Relaxed structures from a DFT study of these cases:
- the reaction Hf* + F* + Hdmae(g) → Hf(dmae)* + HF(g) (dmae = 2-dimethylaminoethoxide) at a top Hf atom (originally bonded to already come out onto the surface, 6.3 Å from its site, and has 6 F) on fluorinated monoclinic HfO2(-111), with 18.3 F per nm²
- the reaction Hf(dmae)* + 3 F* → Hf vacancy + HfF3(dmae)(g) (dmae = 2-dimethylaminoethoxide) at a top Hf atom (originally bonded to already come out onto the surface, 6.3 Å from its site, and has 6 F) on fluorinated monoclinic HfO2(-111), with 18.3 F per nm²
- the reaction Hf* + 4 F* → Hf vacancy + HfF4(g) at a top Hf atom (originally bonded to already come out onto the surface, 6.3 Å from its site, and has 6 F) on fluorinated monoclinic HfO2(-111), with 18.3 F per nm²
- the reaction Hf* + 4 F* + Hdmae(g) → Hf vacancy + HfF3(dmae)(g) + HF(g) (dmae = 2-dimethylaminoethoxide) at a top Hf atom (originally bonded to already come out onto the surface, 6.3 Å from its site, and has 6 F) on fluorinated monoclinic HfO2(-111), with 18.3 F per nm²
- a top Hf atom (originally bonded to already come out onto the surface, 6.3 Å from its site, and has 6 F) carrying 1 dmae (the surface has 1 F fewer; dmae = 2-dimethylaminoethoxide) on fluorinated monoclinic HfO2(-111), with 18.3 F per nm²

They can include metastable forms and reference structures, such as a clean host or a free molecule. Learned potentials proposed many of the starting structures, and made any amorphous part.

A slab (C4F47H10Hf36NO49), relaxed in r2SCAN+rVV10 with the first 48 atoms held:
147
Lattice="11.8704 0 0 -4.9449 11.0328 0 0 0 30" pbc="T T F"
F 9.338 1.95 6.002
F 3.736 5.632 6
F -1.868 9.308 6
F 6.496 1.331 6.55
F 0.893 5.012 6.549
F 7.156 8.689 6.55
F 2.478 2.904 6.79
F 8.741 6.584 6.793
F 3.136 10.257 6.793
F -0.059 2.375 6.91
F 6.208 6.051 6.912
F 0.603 9.726 6.913
F 7.902 3.656 7.112
F 2.297 7.333 7.113
F -3.308 11.009 7.113
F 10.588 0.273 7.436
F 4.982 3.952 7.436
F -0.624 7.63 7.437
O 4.238 0.622 7.831
Hf 9.644 2.478 7.787
O -1.368 4.301 7.831
Hf 4.039 6.155 7.787
O 4.898 7.978 7.832
Hf -1.566 9.832 7.787
Hf 6.326 0.195 8.047
Hf 0.721 3.875 8.045
Hf 6.986 7.552 8.046
Hf 3.796 2.488 8.232
Hf -1.809 6.166 8.234
Hf 4.457 9.844 8.233
F 8.348 0.873 8.5
F 2.743 4.551 8.499
F -2.862 8.229 8.502
Hf 0.484 0.349 8.714
Hf 6.749 4.027 8.713
Hf 1.143 7.705 8.713
F 1.806 2.053 8.871
O 5.873 2.157 8.941
F 8.072 5.729 8.873
O 0.267 5.835 8.941
F 2.467 9.407 8.875
O 6.533 9.512 8.942
O -0.677 2.062 9.205
O 5.588 5.74 9.205
O -0.017 9.419 9.206
O 8.494 3.226 9.455
O 2.889 6.904 9.455
O -2.716 10.583 9.456
O 3.81 2.917 10.177
O -1.798 6.59 10.165
O 4.471 10.276 10.171
O 6.607 0.205 10.5
O 1.001 3.874 10.496
O 7.265 7.553 10.492
O 0.214 0.259 10.818
O 6.477 3.931 10.818
O 0.877 7.613 10.812
Hf 5.496 1.984 11.113
Hf -0.114 5.655 11.092
Hf 6.154 9.335 11.097
O 4.873 7.77 11.236
O 4.212 0.422 11.253
Hf -0.275 2.312 11.323
O -1.389 4.09 11.264
Hf 5.982 5.985 11.313
Hf 0.376 9.667 11.299
Hf 8.54 3.48 11.507
Hf 2.941 7.16 11.482
Hf -2.675 10.853 11.503
O 9.647 1.681 11.58
O 4.032 5.356 11.572
O -1.576 9.048 11.555
Hf 8.356 0.114 11.731
Hf 2.75 3.768 11.738
Hf -2.854 7.468 11.718
O 1.76 1.855 12.027
O 8.027 5.516 12.018
O 2.438 9.194 12.012
O 7.249 1.919 12.345
O 1.64 5.588 12.327
O -3.967 9.268 12.335
O -1.184 6.535 12.611
O 5.079 10.186 12.641
O 4.409 2.834 12.671
O 0.46 9.977 13.342
O -0.208 2.623 13.4
O 6.038 6.31 13.364
O 2.633 0.022 13.586
O 8.909 3.695 13.597
O 3.324 7.361 13.571
F 0.091 0.102 13.927
O 2.371 3.646 13.932
F 6.339 3.796 13.928
O -3.241 7.302 13.873
F 0.754 7.468 13.93
O 3.042 11.002 13.892
Hf 7.746 5.407 14.145
Hf 2.166 9.093 14.136
Hf 1.462 1.743 14.219
F 5.572 1.348 14.413
F -0.108 5.078 14.362
F 6.205 8.727 14.438
Hf 2.026 5.715 14.509
Hf 7.606 2.036 14.62
Hf -1.221 7.044 14.598
Hf -3.596 9.353 14.559
Hf 5.058 10.757 14.607
Hf 4.384 3.37 14.659
O -1.593 8.966 14.838
O 9.614 1.635 14.953
O 4 5.289 14.985
Hf 4.921 7.088 15.022
Hf -0.67 10.746 14.957
Hf -1.303 3.416 15.056
F 3.337 1.721 15.324
F -2.342 5.489 15.343
F 3.963 9.165 15.325
F 6.652 6.047 15.723
F 2.383 7.404 15.71
F 1.096 9.752 15.697
F -3.252 11.002 15.74
O 0.435 2.409 15.849
F 7.946 3.711 15.757
F 7.376 1.075 16.247
F 5.492 3.111 16.208
F 1.504 5.008 16.169
F 8.034 8.423 16.204
F -0.319 6.939 16.272
F 6.026 10.55 16.251
F -0.789 10.789 16.84
F -1.489 3.727 16.919
F 4.881 7.345 16.889
H 1.13 1.13 17.32
C 0.617 2.084 17.291
H -0.381 1.952 17.697
N 2.788 3.247 17.804
H 2.827 5.357 17.933
H 0.871 4.105 17.962
H 3.073 1.18 18.13
C 1.349 3.139 18.087
H 4.541 2.148 18.176
H 4.389 4.549 18.168
C 3.487 2.132 18.446
C 3.319 4.492 18.37
H 1.196 2.845 19.142
H 3.403 2.2 19.542
H 3.178 4.525 19.462

A slab (C4F47H10Hf36NO49), relaxed in r2SCAN+rVV10 with the first 48 atoms held:
147
Lattice="11.8704 0 0 -4.9449 11.0328 0 0 0 30" pbc="T T F"
F 9.338 1.95 6.002
F 3.736 5.632 6
F -1.868 9.308 6
F 6.496 1.331 6.55
F 0.893 5.012 6.549
F 7.156 8.689 6.55
F 2.478 2.904 6.79
F 8.741 6.584 6.793
F 3.136 10.257 6.793
F -0.059 2.375 6.91
F 6.208 6.051 6.912
F 0.603 9.726 6.913
F 7.902 3.656 7.112
F 2.297 7.333 7.113
F -3.308 11.009 7.113
F 10.588 0.273 7.436
F 4.982 3.952 7.436
F -0.624 7.63 7.437
O 4.238 0.622 7.831
Hf 9.644 2.478 7.787
O -1.368 4.301 7.831
Hf 4.039 6.155 7.787
O 4.898 7.978 7.832
Hf -1.566 9.832 7.787
Hf 6.326 0.195 8.047
Hf 0.721 3.875 8.045
Hf 6.986 7.552 8.046
Hf 3.796 2.488 8.232
Hf -1.809 6.166 8.234
Hf 4.457 9.844 8.233
F 8.348 0.873 8.5
F 2.743 4.551 8.499
F -2.862 8.229 8.502
Hf 0.484 0.349 8.714
Hf 6.749 4.027 8.713
Hf 1.143 7.705 8.713
F 1.806 2.053 8.871
O 5.873 2.157 8.941
F 8.072 5.729 8.873
O 0.267 5.835 8.941
F 2.467 9.407 8.875
O 6.533 9.512 8.942
O -0.677 2.062 9.205
O 5.588 5.74 9.205
O -0.017 9.419 9.206
O 8.494 3.226 9.455
O 2.889 6.904 9.455
O -2.716 10.583 9.456
O 3.805 2.918 10.174
O -1.793 6.581 10.169
O 4.472 10.262 10.164
O 6.594 0.216 10.476
O 0.998 3.879 10.498
O 7.268 7.539 10.48
O 0.209 0.252 10.816
O 6.48 3.928 10.817
O 0.869 7.605 10.813
Hf 5.479 1.986 11.102
Hf -0.089 5.649 11.086
Hf 6.175 9.315 11.075
O 4.198 0.424 11.255
Hf -0.301 2.313 11.327
O -1.394 4.097 11.279
Hf 5.977 5.976 11.309
O 4.882 7.767 11.257
Hf 0.361 9.674 11.299
O 9.621 1.678 11.534
Hf 8.54 3.478 11.505
O 4.026 5.366 11.532
Hf 2.929 7.157 11.511
Hf -2.686 10.828 11.516
O -1.577 9.039 11.554
Hf 8.338 0.116 11.681
Hf 2.748 3.809 11.737
Hf -2.868 7.474 11.713
O 1.745 1.853 12.002
O 8.044 5.501 12.019
O 2.402 9.217 11.97
O 7.234 1.911 12.347
O 1.652 5.591 12.349
O -3.965 9.255 12.321
O -1.17 6.541 12.614
O 5.093 10.204 12.603
O 4.429 2.867 12.657
O -0.297 2.549 13.397
O 6.015 6.18 13.362
O 0.425 10.01 13.354
O 2.632 0.048 13.608
O 8.894 3.64 13.64
O 3.354 7.483 13.571
O -3.24 7.292 13.831
O 3.054 10.971 13.821
F 0.171 0.043 13.913
O 2.326 3.614 13.876
F 0.829 7.463 13.86
Hf 1.446 1.761 14.086
F 6.394 3.692 14.114
Hf 7.762 5.388 14.136
Hf 2.15 9.133 14.089
F -0.138 4.911 14.298
F 6.158 8.543 14.258
F 5.493 1.344 14.456
Hf -1.156 6.976 14.535
Hf 5.127 10.605 14.529
Hf 7.648 1.934 14.57
Hf 4.359 3.306 14.649
Hf -3.664 9.239 14.723
Hf 1.87 5.597 14.751
O 9.644 1.424 14.938
O 3.946 5.216 14.874
O -1.569 8.854 14.913
Hf 4.848 6.991 15
Hf -0.748 10.7 15.036
Hf -1.415 3.275 15.258
F 3.176 1.793 15.391
F -2.388 5.613 15.387
F 3.908 9.223 15.401
F 6.595 5.847 15.713
F 1.009 9.524 15.695
F 0.332 2.133 15.775
F 2.675 7.136 15.84
O 8.34 3.504 15.916
F 6.498 10.126 15.947
F -2.897 10.707 15.917
F 0.229 6.624 15.955
F 7.265 0.943 16.164
F 8.077 8.084 16.227
F 5.293 3.166 16.331
F 1.828 4.461 16.27
F -0.795 4.373 16.686
F 5.113 7.494 16.812
F 4.463 0.11 16.857
H 9.404 0.245 17.25
C 8.132 3.769 17.329
H 7.07 3.945 17.491
H 8.689 4.681 17.556
H 11.126 0.437 17.699
N 9.988 2.2 17.782
C 10.108 0.744 17.918
H 7.944 1.759 17.991
C 8.609 2.602 18.153
H 0.099 2.633 18.37
C -0.916 2.799 18.727
H -1.08 3.868 18.809
H 9.857 0.427 18.938
H 8.561 2.868 19.216
H -1.036 2.335 19.714

A slab (C4F47H10Hf36NO49), relaxed in r2SCAN+rVV10 with the first 48 atoms held:
147
Lattice="11.8704 0 0 -4.9449 11.0328 0 0 0 30" pbc="T T F"
F 9.338 1.95 6.002
F 3.736 5.632 6
F -1.868 9.308 6
F 6.496 1.331 6.55
F 0.893 5.012 6.549
F 7.156 8.689 6.55
F 2.478 2.904 6.79
F 8.741 6.584 6.793
F 3.136 10.257 6.793
F -0.059 2.375 6.91
F 6.208 6.051 6.912
F 0.603 9.726 6.913
F 7.902 3.656 7.112
F 2.297 7.333 7.113
F -3.308 11.009 7.113
F 10.588 0.273 7.436
F 4.982 3.952 7.436
F -0.624 7.63 7.437
O 4.238 0.622 7.831
Hf 9.644 2.478 7.787
O -1.368 4.301 7.831
Hf 4.039 6.155 7.787
O 4.898 7.978 7.832
Hf -1.566 9.832 7.787
Hf 6.326 0.195 8.047
Hf 0.721 3.875 8.045
Hf 6.986 7.552 8.046
Hf 3.796 2.488 8.232
Hf -1.809 6.166 8.234
Hf 4.457 9.844 8.233
F 8.348 0.873 8.5
F 2.743 4.551 8.499
F -2.862 8.229 8.502
Hf 0.484 0.349 8.714
Hf 6.749 4.027 8.713
Hf 1.143 7.705 8.713
F 1.806 2.053 8.871
O 5.873 2.157 8.941
F 8.072 5.729 8.873
O 0.267 5.835 8.941
F 2.467 9.407 8.875
O 6.533 9.512 8.942
O -0.677 2.062 9.205
O 5.588 5.74 9.205
O -0.017 9.419 9.206
O 8.494 3.226 9.455
O 2.889 6.904 9.455
O -2.716 10.583 9.456
O 3.805 2.919 10.174
O -1.793 6.581 10.169
O 4.472 10.262 10.164
O 6.594 0.216 10.475
O 0.998 3.879 10.499
O 7.268 7.538 10.481
O 0.209 0.252 10.817
O 6.48 3.928 10.817
O 0.869 7.605 10.813
Hf 5.478 1.986 11.102
Hf -0.089 5.649 11.086
Hf 6.175 9.315 11.075
O 4.198 0.424 11.254
Hf -0.301 2.313 11.327
O -1.393 4.097 11.279
Hf 5.977 5.976 11.309
O 4.882 7.767 11.257
Hf 0.361 9.674 11.299
O 9.621 1.678 11.534
Hf 8.54 3.478 11.505
O 4.026 5.366 11.532
Hf 2.929 7.157 11.511
Hf -2.686 10.828 11.516
O -1.577 9.039 11.554
Hf 8.338 0.116 11.681
Hf 2.749 3.809 11.738
Hf -2.868 7.474 11.714
O 1.744 1.853 12.003
O 8.044 5.501 12.019
O 2.403 9.218 11.97
O 7.234 1.911 12.346
O 1.652 5.591 12.349
O -3.965 9.254 12.32
O -1.17 6.541 12.614
O 5.093 10.204 12.603
O 4.429 2.867 12.657
O -0.297 2.548 13.398
O 6.015 6.18 13.362
O 0.425 10.01 13.354
O 2.633 0.048 13.608
O 8.893 3.639 13.64
O 3.353 7.483 13.571
O -3.24 7.292 13.832
O 3.054 10.972 13.821
F 0.172 0.043 13.913
O 2.326 3.614 13.876
F 0.829 7.463 13.861
Hf 1.446 1.761 14.087
F 6.393 3.692 14.115
Hf 7.762 5.387 14.136
Hf 2.15 9.134 14.088
F -0.137 4.912 14.298
F 6.158 8.543 14.258
F 5.491 1.344 14.457
Hf -1.155 6.976 14.535
Hf 5.128 10.605 14.529
Hf 7.648 1.935 14.569
Hf 4.359 3.305 14.649
Hf -3.665 9.238 14.724
Hf 1.87 5.598 14.752
O 9.643 1.423 14.94
O 3.947 5.216 14.875
O -1.569 8.853 14.914
Hf 4.848 6.991 15.001
Hf -0.749 10.7 15.037
Hf -1.415 3.274 15.26
F 3.175 1.793 15.392
F -2.387 5.613 15.387
F 3.908 9.224 15.401
F 6.595 5.847 15.714
F 1.01 9.525 15.695
F 0.332 2.132 15.776
F 2.677 7.135 15.842
O 8.339 3.504 15.916
F 6.498 10.126 15.947
F -2.898 10.707 15.917
F 0.231 6.625 15.955
F 7.264 0.944 16.164
F 8.077 8.084 16.229
F 5.292 3.165 16.331
F 1.83 4.461 16.27
F -0.792 4.374 16.685
F 5.115 7.498 16.811
F 4.462 0.109 16.858
H 9.409 0.247 17.246
C 8.131 3.769 17.329
H 7.068 3.943 17.49
H 8.686 4.681 17.557
H 11.13 0.441 17.697
N 9.99 2.202 17.78
C 10.111 0.746 17.916
H 7.945 1.758 17.99
C 8.61 2.601 18.151
H 0.099 2.633 18.373
C -0.916 2.801 18.727
H -1.079 3.87 18.807
H 9.86 0.427 18.935
H 8.561 2.866 19.214
H -1.039 2.339 19.714

A slab (C4F47H10Hf36NO49), relaxed in r2SCAN+rVV10 with the first 48 atoms held:
147
Lattice="11.8704 0 0 -4.9449 11.0328 0 0 0 30" pbc="T T F"
F 9.338 1.95 6.002
F 3.736 5.632 6
F -1.868 9.308 6
F 6.496 1.331 6.55
F 0.893 5.012 6.549
F 7.156 8.689 6.55
F 2.478 2.904 6.79
F 8.741 6.584 6.793
F 3.136 10.257 6.793
F -0.059 2.375 6.91
F 6.208 6.051 6.912
F 0.603 9.726 6.913
F 7.902 3.656 7.112
F 2.297 7.333 7.113
F -3.308 11.009 7.113
F 10.588 0.273 7.436
F 4.982 3.952 7.436
F -0.624 7.63 7.437
O 4.238 0.622 7.831
Hf 9.644 2.478 7.787
O -1.368 4.301 7.831
Hf 4.039 6.155 7.787
O 4.898 7.978 7.832
Hf -1.566 9.832 7.787
Hf 6.326 0.195 8.047
Hf 0.721 3.875 8.045
Hf 6.986 7.552 8.046
Hf 3.796 2.488 8.232
Hf -1.809 6.166 8.234
Hf 4.457 9.844 8.233
F 8.348 0.873 8.5
F 2.743 4.551 8.499
F -2.862 8.229 8.502
Hf 0.484 0.349 8.714
Hf 6.749 4.027 8.713
Hf 1.143 7.705 8.713
F 1.806 2.053 8.871
O 5.873 2.157 8.941
F 8.072 5.729 8.873
O 0.267 5.835 8.941
F 2.467 9.407 8.875
O 6.533 9.512 8.942
O -0.677 2.062 9.205
O 5.588 5.74 9.205
O -0.017 9.419 9.206
O 8.494 3.226 9.455
O 2.889 6.904 9.455
O -2.716 10.583 9.456
O 3.802 2.912 10.177
O -1.79 6.579 10.17
O 4.472 10.267 10.16
O 6.594 0.215 10.478
O 0.994 3.879 10.507
O 7.268 7.543 10.471
O 0.207 0.254 10.818
O 6.481 3.927 10.817
O 0.867 7.601 10.816
Hf 5.476 1.992 11.109
Hf -0.092 5.646 11.093
Hf 6.177 9.315 11.069
O 4.877 7.771 11.249
O 4.2 0.426 11.27
Hf -0.296 2.311 11.339
O -1.393 4.091 11.3
Hf 5.967 5.979 11.289
Hf 0.363 9.675 11.3
O 9.622 1.676 11.548
Hf 8.54 3.472 11.514
O 4.016 5.368 11.511
Hf 2.926 7.154 11.505
O -1.573 9.04 11.548
Hf -2.686 10.834 11.518
Hf 8.336 0.109 11.68
Hf -2.859 7.481 11.704
Hf 2.755 3.801 11.75
O 1.749 1.852 12.001
O 8.04 5.514 11.989
O 2.405 9.213 11.972
O -3.965 9.252 12.312
O 7.23 1.909 12.353
O 1.647 5.585 12.358
O -1.181 6.526 12.63
O 5.09 10.193 12.593
O 4.459 2.901 12.662
O 5.989 6.172 13.336
O -0.296 2.534 13.433
O 0.429 10 13.354
O 2.623 0.017 13.616
O 3.33 7.453 13.568
O 8.839 3.653 13.658
O -3.247 7.296 13.825
O 3.049 10.959 13.825
F 0.17 0.022 13.922
O 2.337 3.613 13.888
F 0.801 7.458 13.867
Hf 1.443 1.754 14.116
Hf 7.742 5.423 14.073
Hf 2.14 9.114 14.093
F 6.418 3.685 14.268
F -0.136 4.906 14.34
F 6.167 8.538 14.265
F 5.467 1.346 14.437
Hf 5.123 10.593 14.519
Hf 7.668 1.913 14.561
Hf -1.185 6.937 14.567
Hf 4.358 3.312 14.681
Hf 1.887 5.632 14.705
Hf -3.651 9.246 14.702
O 9.65 1.405 14.932
O 3.955 5.234 14.865
O -1.566 8.837 14.908
Hf 4.849 6.999 15.019
Hf -0.741 10.69 15.033
Hf -1.351 3.23 15.33
F 3.191 1.762 15.378
F -2.446 5.545 15.383
F 3.915 9.2 15.386
F 6.614 5.894 15.683
F 1.015 9.536 15.7
F 2.651 7.177 15.821
O 0.432 2.208 15.853
F -2.924 10.702 15.923
F 8.449 3.284 16.009
F 0.205 6.645 15.973
F 6.433 10.142 15.978
F 7.171 0.981 16.148
F 8.07 8.114 16.221
F 1.876 4.568 16.279
F 5.166 3.178 16.41
F -0.824 4.389 16.752
F 5.075 7.463 16.841
F 4.416 0.067 16.87
H 9.384 0.176 17.29
H 1.802 1.631 17.315
C 0.844 2.144 17.256
H 0.952 3.168 17.596
H 11.629 0.363 17.67
N 10.331 2.003 17.802
C 9.309 0.972 18.031
C -0.211 1.394 18.012
H 8.319 1.412 17.974
H 9.188 3.607 18.551
C 10.093 3.058 18.809
H -0.946 3.753 18.841
H 9.446 0.514 19.018
H 0.047 1.384 19.079
H 9.965 2.598 19.796

A slab (C4F47H10Hf36NO49), relaxed in r2SCAN+rVV10 with the first 48 atoms held:
147
Lattice="11.8704 0 0 -4.9449 11.0328 0 0 0 30" pbc="T T F"
F 9.338 1.95 6.002
F 3.736 5.632 6
F -1.868 9.308 6
F 6.496 1.331 6.55
F 0.893 5.012 6.549
F 7.156 8.689 6.55
F 2.478 2.904 6.79
F 8.741 6.584 6.793
F 3.136 10.257 6.793
F -0.059 2.375 6.91
F 6.208 6.051 6.912
F 0.603 9.726 6.913
F 7.902 3.656 7.112
F 2.297 7.333 7.113
F -3.308 11.009 7.113
F 10.588 0.273 7.436
F 4.982 3.952 7.436
F -0.624 7.63 7.437
O 4.238 0.622 7.831
Hf 9.644 2.478 7.787
O -1.368 4.301 7.831
Hf 4.039 6.155 7.787
O 4.898 7.978 7.832
Hf -1.566 9.832 7.787
Hf 6.326 0.195 8.047
Hf 0.721 3.875 8.045
Hf 6.986 7.552 8.046
Hf 3.796 2.488 8.232
Hf -1.809 6.166 8.234
Hf 4.457 9.844 8.233
F 8.348 0.873 8.5
F 2.743 4.551 8.499
F -2.862 8.229 8.502
Hf 0.484 0.349 8.714
Hf 6.749 4.027 8.713
Hf 1.143 7.705 8.713
F 1.806 2.053 8.871
O 5.873 2.157 8.941
F 8.072 5.729 8.873
O 0.267 5.835 8.941
F 2.467 9.407 8.875
O 6.533 9.512 8.942
O -0.677 2.062 9.205
O 5.588 5.74 9.205
O -0.017 9.419 9.206
O 8.494 3.226 9.455
O 2.889 6.904 9.455
O -2.716 10.583 9.456
O 3.787 2.909 10.198
O -1.78 6.577 10.166
O 4.483 10.308 10.156
O 6.593 0.221 10.476
O 1.01 3.856 10.531
O 7.268 7.56 10.458
O 0.21 0.262 10.802
O 6.479 3.94 10.818
O 0.875 7.607 10.824
Hf 5.467 1.993 11.11
Hf -0.071 5.653 11.118
Hf 6.151 9.324 11.087
O 4.865 7.77 11.179
O 4.195 0.426 11.251
Hf -0.283 2.299 11.254
O -1.377 4.09 11.316
Hf 5.968 5.999 11.283
Hf 0.371 9.686 11.306
Hf 8.537 3.515 11.502
O 4.032 5.348 11.549
Hf 2.931 7.142 11.521
Hf -2.68 10.839 11.506
O 9.638 1.706 11.601
O -1.566 9.049 11.553
Hf 8.358 0.108 11.695
Hf -2.85 7.48 11.683
Hf 2.76 3.782 11.827
O 8.032 5.563 11.971
O 2.402 9.241 11.966
O 1.725 1.815 12.086
O 7.226 1.914 12.313
O -3.968 9.258 12.297
O 1.667 5.58 12.357
O -1.171 6.543 12.619
O 5.072 10.166 12.617
O 4.461 2.83 12.729
F -0.26 2.487 13.338
O 5.994 6.309 13.334
O 0.464 10.061 13.37
O 3.417 7.559 13.517
O 8.61 3.707 13.605
O -2.263 10.968 13.61
O -3.212 7.324 13.82
O 8.024 0.009 13.884
O 2.286 3.56 13.966
F 0.829 7.464 13.964
Hf 7.708 5.5 14.089
Hf 2.188 9.128 14.078
Hf 1.423 1.579 14.213
O -4.758 11.018 14.195
F -0.104 4.959 14.278
Hf 7.765 2.063 14.414
F 6.33 3.792 14.371
F 6.177 8.679 14.547
Hf -3.536 9.314 14.544
Hf -1.183 6.838 14.59
Hf 5.177 10.687 14.6
F 5.735 1.387 14.787
Hf 4.33 3.339 14.754
O 3.904 5.259 14.834
Hf 1.785 5.504 14.86
O 9.674 1.569 14.959
Hf 4.798 7.045 15.02
O -1.469 8.789 14.963
Hf -0.677 10.641 15.088
F 3.253 1.676 15.321
F 9.345 5.57 15.448
F 3.91 9.205 15.378
F 6.593 6.004 15.698
F 1.139 9.64 15.73
F 2.601 7.168 15.772
F 0.344 2.119 15.864
F -2.835 10.746 15.911
F 0.159 6.5 16.071
F 8.008 2.854 16.227
F 7.971 8.453 16.226
F 1.844 4.432 16.421
F 4.916 3.274 16.565
O 5.658 10.919 16.615
F 4.473 0.039 16.93
Hf 10.222 2.03 16.916
F 4.947 7.426 16.885
F -1.279 3.836 17.394
H 6.298 9.213 17.619
H 1.667 2.06 17.764
C 5.991 10.234 17.836
H -3.874 10.944 17.826
F 8.918 1.407 18.15
H 5.093 10.209 18.459
C -4.747 11.001 18.475
N -0.156 1.412 18.635
C 1.089 2.223 18.667
H 0.83 3.278 18.736
H -4.48 10.57 19.446
H 1.691 1.931 19.532
C 11.017 1.621 19.93
H 10.17 0.948 20.014
H 10.657 2.648 19.985
H -0.151 1.443 20.748

A slab (C4F47H10Hf36NO49), relaxed in r2SCAN+rVV10 with the first 48 atoms held:
147
Lattice="11.8704 0 0 -4.9449 11.0328 0 0 0 30" pbc="T T F"
F 9.338 1.95 6.002
F 3.736 5.632 6
F -1.868 9.308 6
F 6.496 1.331 6.55
F 0.893 5.012 6.549
F 7.156 8.689 6.55
F 2.478 2.904 6.79
F 8.741 6.584 6.793
F 3.136 10.257 6.793
F -0.059 2.375 6.91
F 6.208 6.051 6.912
F 0.603 9.726 6.913
F 7.902 3.656 7.112
F 2.297 7.333 7.113
F -3.308 11.009 7.113
F 10.588 0.273 7.436
F 4.982 3.952 7.436
F -0.624 7.63 7.437
O 4.238 0.622 7.831
Hf 9.644 2.478 7.787
O -1.368 4.301 7.831
Hf 4.039 6.155 7.787
O 4.898 7.978 7.832
Hf -1.566 9.832 7.787
Hf 6.326 0.195 8.047
Hf 0.721 3.875 8.045
Hf 6.986 7.552 8.046
Hf 3.796 2.488 8.232
Hf -1.809 6.166 8.234
Hf 4.457 9.844 8.233
F 8.348 0.873 8.5
F 2.743 4.551 8.499
F -2.862 8.229 8.502
Hf 0.484 0.349 8.714
Hf 6.749 4.027 8.713
Hf 1.143 7.705 8.713
F 1.806 2.053 8.871
O 5.873 2.157 8.941
F 8.072 5.729 8.873
O 0.267 5.835 8.941
F 2.467 9.407 8.875
O 6.533 9.512 8.942
O -0.677 2.062 9.205
O 5.588 5.74 9.205
O -0.017 9.419 9.206
O 8.494 3.226 9.455
O 2.889 6.904 9.455
O -2.716 10.583 9.456
O 3.784 2.899 10.189
O -1.789 6.581 10.175
O 4.481 10.302 10.154
O 6.589 0.193 10.475
O 1.01 3.864 10.535
O 7.268 7.555 10.475
O 0.214 0.263 10.802
O 6.481 3.947 10.814
O 0.877 7.613 10.825
Hf 5.471 1.998 11.108
Hf -0.101 5.659 11.134
Hf 6.161 9.312 11.062
O 4.858 7.777 11.205
O 4.202 0.419 11.275
Hf -0.271 2.304 11.268
O -1.376 4.08 11.299
Hf 5.968 5.993 11.297
Hf 0.37 9.673 11.31
Hf 8.544 3.505 11.516
O 4.017 5.357 11.544
Hf 2.929 7.146 11.5
Hf -2.677 10.855 11.499
O 9.667 1.687 11.624
O -1.574 9.049 11.563
Hf 8.343 0.115 11.688
Hf -2.838 7.46 11.726
Hf 2.773 3.766 11.821
O 8.027 5.551 11.995
O 2.427 9.226 12.006
O 1.737 1.823 12.09
O 7.236 1.906 12.267
O -3.971 9.269 12.299
O 1.644 5.593 12.363
O 5.075 10.153 12.589
O 4.488 2.857 12.692
O -1.186 6.528 12.655
O 5.976 6.312 13.33
F -0.169 2.64 13.384
O 0.461 10.002 13.375
O 8.71 3.678 13.593
O 3.297 7.405 13.568
O -2.305 10.948 13.614
O 8.045 0.022 13.888
O 2.362 3.632 13.946
O -3.251 7.369 13.888
O 0.177 0.07 14.142
Hf 7.659 5.403 14.093
F 0.754 7.492 14.078
Hf 2.178 9.108 14.118
Hf 1.451 1.662 14.269
Hf 7.697 2.122 14.429
Hf -3.537 9.375 14.446
O 6.458 3.791 14.542
F -0.037 5.136 14.485
F 6.198 8.727 14.456
Hf 5.169 10.722 14.491
F 5.704 1.322 14.642
Hf 1.966 5.649 14.628
F 9.78 1.645 14.703
Hf -1.261 6.881 14.697
Hf 4.512 3.405 14.756
O 4.012 5.309 14.963
O -1.582 8.883 15.023
F 3.378 1.686 15.135
Hf 4.865 7.101 15.058
Hf -0.641 10.687 15.056
F 3.977 9.203 15.3
F 9.286 5.512 15.451
F 6.706 6.265 15.705
F 1.156 9.721 15.739
F 2.516 7.299 15.788
F -2.857 10.968 15.903
O 0.61 1.849 16.195
F 7.812 1.96 16.324
H -0.405 3.671 16.305
F 1.768 4.738 16.304
F -0.326 6.826 16.379
F 7.653 9.148 16.374
F 5.726 10.801 16.453
F 4.767 3.154 16.633
F 4.445 0.081 16.901
C -0.281 2.754 16.879
F 4.932 7.472 16.917
H 10.613 2.263 16.957
H 2.682 2.491 17.393
Hf 0.611 0.043 17.559
C 0.28 3.055 18.275
H 0.862 3.976 18.272
C 2.575 2.25 18.442
F -2.941 10.259 18.537
H 3.204 1.397 18.686
N 1.151 1.931 18.743
F 6.243 10.876 18.928
H 2.885 3.124 19.02
H -0.552 3.163 18.97
C 1.022 1.748 20.208
H 1.676 0.934 20.515
H -0.004 1.496 20.457
H 1.321 2.667 20.718
